Ba2SrRuS6 (R-3)

This crystal was derived from Ba2SrRuO6 (R-3; itself a constructed crystal) by replacing O by S.

How was it computed?
Structure relaxed by PBEsol in our DFT code. Relaxed separately: the hybrid HSE06 (our DFT code) and the machine-learned potential MACE-MPA-0.

Computing times, on virtual CPUs of a shared AMD EPYC server
Method | k-points | One run
PBEsol (our DFT code) | 7×7×7 | 2.4 min on 1 CPU
SCAN+rVV10 (VASP) | 7×7×7 | not given
r2SCAN (our DFT code) | 7×7×7 | 73 s on 2 CPUs
HSE06 (our DFT code) | 7×7×7 | 3.1 min on 16 CPUs
MACE-MPA-0 | n/a | under 1 s on 1 CPU
PBEsol+DMFT (w2dynamics) | 6×6×6 | not given
One run is the wall time to compute the 10-atom cell from scratch, at fixed geometry with those k-points, plus any analysis of its bands, orbitals and charges, which differs between methods. DMFT's k-points and times are for primitive cells, which can have fewer atoms, and one run covers its bands and all the iterations of its loop.

A machine-learned potential finds that this structure, once disturbed, distorts and gains at least 92 meV per atom. The formation energy's elemental references include the S8 molecule. HSE06 tends to make a metal's bands too wide and its moments too large, so a GGA is often nearer to measurement. The density of states is a broadened average over interpolated bands, and can be 20% or more from the value at the Fermi level itself. Bulk Ba2SrRuS6 was computed with parallel spins. At its relaxed geometry under PBEsol, the lower of two antiparallel starts ends about 25 meV per magnetic atom lower, so the moment, gap and stability given are not the ground state's.

Where are the atoms?
The crystal is trigonal (R-3). Its primitive cell in extended XYZ format, in Å:
10
Lattice="3.699 2.1356 5.2558 -3.699 2.1356 5.2558 0 -4.2712 5.2558" pbc="T T T"
S -1.329 -1.442 9.173
S 1.329 1.442 6.594
S 1.913 -0.43 9.173
S -1.913 0.43 6.594
S -0.584 1.872 9.173
S 0.584 -1.872 6.594
Sr 0 0 0
Ru 0 0 7.884
Ba 0 0 4.068
Ba 0 0 11.699

What does the calculation predict?
Formation energy (eV/atom): PBEsol gives −1.168, MACE-MPA-0 gives −1.121
Spin moment per atom (μB): PBEsol gives 0.28, HSE06 gives 0.40
Volume per atom (Å³): PBEsol gives 24.91, MACE-MPA-0 gives 26.42
Density of states at E_F (states/eV per atom): PBEsol gives 0.98, HSE06 gives 0.28

It has no band gap in PBEsol, and the states at the Fermi level are mainly S p. It has none in HSE06 either. Dynamical mean-field theory (PBEsol+DMFT in w2dynamics; U = 4.8 eV and J = 0.62 eV on Ru d; a static U of 3 eV on S p) describes the paramagnet at 600 K. Such results depend on U and J, and some true Mott insulators stay metals. The paramagnet is a bad metal, in which d electrons of Ru scatter too strongly to form quasiparticles, so it has no mass enhancement. It has unscreened d moments of up to 1.4 μB.

What is known of its stability?
At 0 K, r2SCAN in our DFT code finds it unstable in this magnetic order.